Relaxed structures from a DFT study of the etch step ClF3(g) → ClF2 (on 1 O) + F (on 1 Ti) (ClF3 breaking its Cl-F bond) on bare rutile TiO2(110)

They can include metastable forms and reference structures, such as a clean host or a free molecule. Learned potentials proposed many of the starting structures, and made any amorphous part.

A slab (ClF3H12O78Ti36), relaxed in r2SCAN+rVV10 with the first 54 atoms held:
130
Lattice="10.9719 0 0 3.3121 10.4601 0 0 0 27.5" pbc="T T F"
H 0.693 0.504 6
H 3.074 2.247 6
H 5.455 3.991 6
H 7.835 5.734 6
H 10.216 7.477 6
H 12.597 9.221 6
H 6.201 1.511 6.433
O 2.484 1.582 6.391
O 4.865 3.325 6.391
H 8.581 3.255 6.433
H 10.962 4.998 6.433
O 7.245 5.068 6.391
H 2.371 6.741 6.433
O 9.626 6.812 6.391
H 4.751 8.485 6.433
O 12.007 8.555 6.391
H 7.132 10.228 6.433
O 3.415 10.299 6.391
O 6.676 0.872 7.001
O 9.057 2.615 7.001
O 11.438 4.358 7.001
O 2.846 6.102 7.001
O 5.227 7.845 7.001
O 7.608 9.588 7.001
Ti 0 0 8.27
Ti 5.486 0 8.27
O 9.032 0.152 8.27
O 4.321 1.591 8.27
Ti 2.381 1.743 8.27
Ti 7.867 1.743 8.27
O 11.413 1.895 8.27
O 6.701 3.335 8.27
Ti 4.761 3.487 8.27
Ti 10.247 3.487 8.27
O 2.821 3.639 8.27
O 9.082 5.078 8.27
Ti 1.656 5.23 8.27
Ti 7.142 5.23 8.27
O 5.202 5.382 8.27
O 11.463 6.821 8.27
Ti 4.037 6.973 8.27
Ti 9.523 6.973 8.27
O 7.583 7.125 8.27
O 2.871 8.565 8.27
Ti 6.417 8.717 8.27
Ti 11.903 8.717 8.27
O 9.963 8.869 8.27
O 5.252 10.308 8.27
O 6.676 0.872 9.538
O 9.057 2.615 9.538
O 11.438 4.358 9.538
O 2.846 6.102 9.538
O 5.227 7.845 9.538
O 7.608 9.588 9.538
O 2.383 1.724 10.31
O 4.781 3.481 10.3
O 7.16 5.223 10.307
O 9.536 6.965 10.301
O 11.932 8.719 10.307
O 3.332 10.456 10.322
Ti 3.596 2.57 11.439
Ti 10.762 7.821 11.436
Ti 1.211 0.82 11.516
Ti 5.986 4.322 11.465
Ti 8.374 6.065 11.467
O 11.88 6.262 11.548
Ti 13.153 9.573 11.507
O 8.639 0.697 11.567
O 4.736 1.031 11.55
O 11.021 2.439 11.571
O 7.116 2.777 11.554
O 2.432 4.185 11.552
O 9.5 4.522 11.554
O 4.811 5.925 11.553
O 7.189 7.668 11.556
O 3.29 8.004 11.552
O 9.577 9.413 11.552
O 5.671 9.748 11.569
Ti 6.702 0.846 11.682
Ti 9.086 2.587 11.685
Ti 11.47 4.33 11.684
Ti 2.872 6.077 11.675
Ti 5.256 7.814 11.678
Ti 7.641 9.555 11.685
O 2.412 1.749 12.834
O 4.777 3.482 12.839
O 7.156 5.224 12.844
O 9.538 6.968 12.841
O 11.919 8.691 12.833
O 3.326 10.432 12.889
O 6.672 0.871 13.525
O 9.059 2.63 13.525
O 11.449 4.366 13.526
O 2.858 6.112 13.526
O 5.223 7.831 13.528
O 7.635 9.574 13.526
Ti 2.415 1.735 14.623
Ti 4.771 3.486 14.627
Ti 7.154 5.228 14.636
Ti 9.534 6.963 14.631
Ti 11.877 8.728 14.615
Ti 10.983 0.059 14.771
O 9.041 0.109 14.879
O 11.472 1.882 14.903
O 2.87 3.6 14.945
O 5.262 10.354 14.893
Ti 5.495 0 15.013
O 4.314 1.633 14.961
Ti 7.869 1.749 15.002
O 6.685 3.374 14.966
Ti 10.25 3.5 15.009
O 9.062 5.114 14.97
Ti 1.664 5.229 15.009
O 5.249 5.339 14.963
Ti 4.061 6.945 14.994
O 11.437 6.856 14.962
O 7.619 7.08 14.958
Ti 6.426 8.716 15.007
O 9.994 8.821 14.965
O 2.795 8.569 15.085
O 6.697 0.859 16.074
O 9.084 2.59 16.066
O 11.451 4.353 16.074
O 2.878 6.073 16.07
O 5.223 7.857 16.069
O 7.609 9.59 16.073
F 0.033 0.042 16.833
Cl 13.41 8.934 17.45
F 12.559 7.627 18.027
F 13.353 9.67 18.902

A slab (ClF3H12O78Ti36), relaxed in r2SCAN+rVV10 with the first 54 atoms held:
130
Lattice="10.9719 0 0 3.3121 10.4601 0 0 0 27.5" pbc="T T F"
H 0.693 0.504 6
H 3.074 2.247 6
H 5.455 3.991 6
H 7.835 5.734 6
H 10.216 7.477 6
H 12.597 9.221 6
H 6.201 1.511 6.433
O 2.484 1.582 6.391
O 4.865 3.325 6.391
H 8.581 3.255 6.433
H 10.962 4.998 6.433
O 7.245 5.068 6.391
H 2.371 6.741 6.433
O 9.626 6.812 6.391
H 4.751 8.485 6.433
O 12.007 8.555 6.391
H 7.132 10.228 6.433
O 3.415 10.299 6.391
O 6.676 0.872 7.001
O 9.057 2.615 7.001
O 11.438 4.358 7.001
O 2.846 6.102 7.001
O 5.227 7.845 7.001
O 7.608 9.588 7.001
Ti 0 0 8.27
Ti 5.486 0 8.27
O 9.032 0.152 8.27
O 4.321 1.591 8.27
Ti 2.381 1.743 8.27
Ti 7.867 1.743 8.27
O 11.413 1.895 8.27
O 6.701 3.335 8.27
Ti 4.761 3.487 8.27
Ti 10.247 3.487 8.27
O 2.821 3.639 8.27
O 9.082 5.078 8.27
Ti 1.656 5.23 8.27
Ti 7.142 5.23 8.27
O 5.202 5.382 8.27
O 11.463 6.821 8.27
Ti 4.037 6.973 8.27
Ti 9.523 6.973 8.27
O 7.583 7.125 8.27
O 2.871 8.565 8.27
Ti 6.417 8.717 8.27
Ti 11.903 8.717 8.27
O 9.963 8.869 8.27
O 5.252 10.308 8.27
O 6.676 0.872 9.538
O 9.057 2.615 9.538
O 11.438 4.358 9.538
O 2.846 6.102 9.538
O 5.227 7.845 9.538
O 7.608 9.588 9.538
O 2.389 1.724 10.307
O 4.783 3.476 10.301
O 7.162 5.218 10.306
O 9.542 6.961 10.302
O 11.934 8.715 10.309
O 3.33 10.449 10.318
Ti 3.6 2.573 11.445
Ti 10.762 7.817 11.448
Ti 1.216 0.821 11.499
O 2.432 4.179 11.548
Ti 5.992 4.317 11.466
O 4.813 5.922 11.548
Ti 8.377 6.064 11.466
O 7.196 7.667 11.547
O 9.574 9.411 11.548
Ti 13.15 9.559 11.504
O 8.641 0.695 11.565
O 4.738 1.028 11.554
O 11.023 2.439 11.564
O 7.118 2.774 11.559
O 9.501 4.519 11.559
O 11.884 6.261 11.555
O 3.291 8.001 11.567
O 5.673 9.745 11.564
Ti 6.705 0.841 11.686
Ti 9.091 2.579 11.686
Ti 11.468 4.33 11.684
Ti 2.878 6.068 11.678
Ti 5.262 7.808 11.676
Ti 7.64 9.557 11.676
O 2.409 1.74 12.833
O 4.775 3.478 12.839
O 7.157 5.223 12.843
O 9.539 6.967 12.84
O 11.908 8.701 12.837
O 3.332 10.45 12.878
O 6.68 0.861 13.53
O 9.064 2.614 13.529
O 11.456 4.36 13.528
O 2.869 6.078 13.526
O 5.254 7.823 13.52
O 7.63 9.569 13.527
Ti 2.397 1.738 14.622
Ti 4.776 3.475 14.63
Ti 7.159 5.218 14.637
Ti 9.542 6.965 14.632
Ti 11.919 8.708 14.63
Ti 3.324 10.456 14.736
O 9.051 0.097 14.92
O 11.471 1.872 14.911
O 2.846 8.576 14.925
O 5.258 10.348 14.949
O 4.311 1.625 14.962
Ti 7.879 1.735 15.011
O 6.688 3.366 14.964
Ti 10.26 3.479 15.008
O 2.871 3.592 14.965
O 9.067 5.108 14.965
Ti 1.668 5.218 15.013
O 5.25 5.332 14.964
O 11.445 6.848 14.962
Ti 4.049 6.952 14.991
O 7.627 7.073 14.966
Ti 6.446 8.701 14.986
O 10.001 8.815 14.967
Ti 8.814 10.451 15.015
O 6.69 0.86 16.079
O 9.083 2.591 16.073
O 11.455 4.345 16.078
O 2.863 6.1 16.075
O 5.236 7.844 16.062
O 7.606 9.584 16.078
F 10.937 0.046 16.92
F 3.389 8.469 18.095
Cl 4.434 9.673 18.088
F 5.408 8.862 19.156
